Relaxed structures: Pm-3m LiTl(110) on Pm-3m ZrIr3(110)

4 cells of LiTl(110) on 3 of ZrIr3(110), with [001] along [1-11]; the film is strained by −0.4% and −0.4% in the plane and +0.4% along its normal. The learned potential PET-MAD placed the film on the substrate, for up to three pairs of terminations. DFT then relaxed up to 6 Å on each side of the interface, with the rest of the substrate held and the rest of the film rigid, and the same atoms of each slab alone.

The interface (45 Ir, 20 Li, 20 Tl and 15 Zr atoms), relaxed in r2SCAN+rVV10:
100
Lattice="3.9427 5.5759 0 -7.8855 5.5759 0 0 0 38.4" pbc="T T F"
Zr -3.941 2.788 7.16
Zr 0.002 2.788 7.16
Ir -3.942 5.571 7.24
Ir 0.001 5.571 7.24
Zr -3.941 8.364 7.16
Ir -3.942 11.146 7.24
Ir -1.972 1.395 8.427
Ir -1.971 4.174 8.423
Ir 1.972 4.174 8.423
Ir -5.914 6.971 8.427
Ir -1.972 6.971 8.427
Ir -1.971 9.75 8.423
Ir 0 2.786 9.835
Ir -3.942 8.362 9.835
Ir 0 8.362 9.835
Zr 0 0 9.902
Zr -3.943 5.575 9.902
Zr 0 5.575 9.902
Ir -1.971 1.402 11.266
Ir -1.971 4.171 11.268
Ir 1.972 4.171 11.268
Ir -5.914 6.978 11.266
Ir -1.971 6.978 11.266
Ir -1.971 9.747 11.268
Ir 0 0 12.66
Zr -3.943 2.788 12.66
Zr 0 2.788 12.66
Ir -3.943 5.576 12.66
Ir 0 5.576 12.66
Zr -3.943 8.364 12.66
Ir -1.971 1.394 14.054
Ir -5.914 4.182 14.054
Ir -1.971 4.182 14.054
Ir 1.971 4.182 14.054
Ir -5.914 6.97 14.054
Ir -1.971 6.97 14.054
Ir -3.941 2.79 15.45
Ir 0 2.788 15.447
Zr -3.943 5.576 15.435
Zr 0.001 5.58 15.452
Ir -3.945 8.362 15.451
Zr -3.944 11.147 15.453
Ir -1.967 1.4 16.839
Ir -1.968 4.172 16.821
Ir 1.966 4.174 16.839
Ir -5.918 6.979 16.822
Ir -1.974 6.982 16.823
Ir -1.97 9.746 16.823
Zr -0.001 2.787 18.221
Ir -3.942 5.577 18.21
Zr 0.02 8.335 18.237
Zr -3.963 8.393 18.242
Ir -0.014 5.592 18.259
Ir -3.93 11.133 18.26
Ir -5.831 4.222 19.546
Ir -2.047 6.928 19.543
Ir -2.003 4.213 19.553
Ir 1.944 4.226 19.593
Ir -5.888 6.936 19.551
Ir 1.995 6.923 19.593
Li -7.536 5.465 20.877
Li -0.356 5.672 20.876
Tl -3.947 5.579 21.239
Tl -0.015 2.785 21.318
Li -3.074 2.771 21.497
Li -4.891 8.372 21.532
Tl -2.007 8.364 21.858
Tl 1.966 5.577 22.066
Tl -1.927 4.279 23.787
Tl -5.999 6.862 23.811
Li -0.954 1.573 24.048
Li 0.914 3.997 24.037
Li -4.827 4.218 23.991
Li -3.097 6.923 23.995
Tl -0.047 6.975 24.024
Tl -3.936 9.746 24.037
Li -2.981 2.787 26.429
Tl -0.024 2.787 26.429
Li -6.923 5.575 26.429
Tl -3.966 5.575 26.429
Li -1.009 5.575 26.429
Tl 1.948 5.575 26.429
Li -4.952 8.363 26.429
Tl -1.995 8.363 26.429
Li -1.014 1.391 28.735
Li -4.956 4.179 28.735
Li 0.958 4.179 28.735
Li -2.985 6.967 28.735
Tl -1.996 4.177 28.924
Tl -5.939 6.965 28.924
Tl -0.024 6.965 28.924
Tl -3.967 9.753 28.924
Tl -0.034 2.784 31.199
Tl -3.977 5.572 31.199
Tl 1.937 5.572 31.199
Tl -2.006 8.359 31.199
Li -2.991 2.786 31.306
Li -6.934 5.574 31.306
Li -1.02 5.574 31.306
Li -4.962 8.362 31.306

The strained slab of Pm-3m LiTl(110) alone (20 Li and 20 Tl atoms), relaxed in r2SCAN+rVV10:
40
Lattice="3.9427 5.5759 0 -7.8855 5.5759 0 0 0 23.04" pbc="T T F"
Li -6.937 5.582 6.649
Li -1.024 5.582 6.647
Li -4.963 8.366 6.648
Li -2.991 2.788 6.65
Tl -0.034 2.791 6.789
Tl -3.982 5.575 6.787
Tl 1.933 5.577 6.791
Tl -2.006 8.367 6.789
Tl -2.006 4.187 9.025
Tl -5.949 6.974 9.029
Tl -0.037 6.974 9.031
Tl -3.978 9.762 9.027
Li -1.022 1.399 9.23
Li -4.964 4.187 9.232
Li 0.951 4.184 9.232
Li -2.995 6.973 9.228
Li -2.987 2.788 11.531
Tl -0.03 2.788 11.531
Li -6.93 5.576 11.531
Tl -3.973 5.576 11.531
Li -1.016 5.576 11.531
Tl 1.941 5.576 11.531
Li -4.959 8.364 11.531
Tl -2.002 8.364 11.531
Li -1.02 1.392 13.836
Li -4.963 4.18 13.836
Li 0.951 4.18 13.836
Li -2.992 6.968 13.836
Tl -2.002 4.178 14.025
Tl -5.945 6.966 14.025
Tl -0.031 6.966 14.025
Tl -3.974 9.754 14.025
Tl -0.041 2.785 16.3
Tl -3.984 5.573 16.3
Tl 1.93 5.573 16.3
Tl -2.012 8.361 16.3
Li -2.998 2.787 16.407
Li -6.94 5.575 16.407
Li -1.026 5.575 16.407
Li -4.969 8.363 16.407

The interface (45 Ir, 20 Li, 20 Tl and 15 Zr atoms), relaxed in r2SCAN+rVV10:
100
Lattice="3.9427 5.5759 0 -7.8855 5.5759 0 0 0 38.4" pbc="T T F"
Ir -1.971 1.425 7.102
Ir -1.968 4.158 7.1
Ir 1.975 4.158 7.1
Ir -5.913 7.001 7.102
Ir -1.971 7.001 7.102
Ir -1.968 9.734 7.1
Zr 0.002 0.005 8.322
Ir -3.939 2.791 8.318
Ir 0.004 2.791 8.318
Zr -3.941 5.58 8.322
Zr 0.001 5.58 8.322
Ir -3.939 8.367 8.318
Ir -5.915 4.195 9.745
Ir -1.972 4.195 9.745
Ir 1.971 4.195 9.745
Ir -5.913 6.957 9.745
Ir -1.97 6.957 9.745
Ir 1.972 6.957 9.745
Zr -3.944 2.791 11.129
Zr -0.001 2.791 11.129
Ir -7.884 5.577 11.138
Ir -3.941 5.577 11.138
Ir 0.002 5.577 11.138
Zr -3.944 8.366 11.129
Ir -1.971 1.394 12.522
Ir -5.914 4.182 12.522
Ir -1.971 4.182 12.522
Ir 1.971 4.182 12.522
Ir -5.914 6.97 12.522
Ir -1.971 6.97 12.522
Zr 0 0 13.916
Ir -3.943 2.788 13.916
Ir 0 2.788 13.916
Zr -3.943 5.576 13.916
Zr 0 5.576 13.916
Ir -3.943 8.364 13.916
Ir -1.968 1.394 15.305
Ir -1.972 4.181 15.308
Ir 1.971 4.182 15.305
Ir -5.917 6.971 15.307
Ir -1.967 6.968 15.31
Ir -1.972 9.756 15.307
Zr -3.934 2.784 16.68
Zr -0.003 2.79 16.681
Ir -3.946 5.575 16.701
Ir 0.009 5.577 16.714
Zr -3.947 8.365 16.668
Ir -3.942 11.15 16.703
Ir -1.979 4.171 18.126
Ir 1.967 4.151 18.14
Ir -5.912 6.992 18.137
Ir -1.973 6.995 18.127
Ir -1.956 9.732 18.137
Ir -1.966 1.408 18.151
Zr -3.946 5.591 19.341
Zr -3.936 11.138 19.331
Zr 0.008 5.551 19.352
Ir -0.033 2.8 19.471
Ir -3.877 8.346 19.46
Ir -0.013 8.357 19.477
Tl -6.057 7.109 21.207
Li -1.842 9.54 21.17
Tl -2.159 4.09 21.291
Li -1.641 1.445 21.357
Li 0.453 3.888 21.924
Li -3.381 7.064 21.88
Tl -0.595 7.066 21.894
Tl -4.639 9.717 21.867
Li -7.416 5.755 23.831
Li -3.501 2.909 24.044
Li -1.633 5.534 23.979
Tl -4.569 5.566 24.055
Tl 1.405 5.637 24.092
Li -5.588 8.303 24.078
Tl -2.534 8.476 24.149
Tl -0.679 2.781 24.191
Li -1.591 1.428 26.499
Li -5.533 4.216 26.499
Tl -2.576 4.216 26.499
Li 0.381 4.216 26.499
Tl -6.519 7.004 26.499
Li -3.562 7.004 26.499
Tl -0.605 7.004 26.499
Tl -4.548 9.792 26.499
Li -3.566 2.821 28.805
Li -7.509 5.609 28.805
Li -1.595 5.609 28.805
Li -5.538 8.396 28.805
Tl -0.606 2.818 28.993
Tl -4.548 5.606 28.993
Tl 1.366 5.606 28.993
Tl -2.577 8.394 28.993
Tl -2.587 4.213 31.268
Tl -6.53 7.001 31.268
Tl -0.616 7.001 31.268
Tl -4.559 9.789 31.268
Li -1.601 1.427 31.376
Li -5.544 4.215 31.376
Li 0.371 4.215 31.376
Li -3.572 7.003 31.376
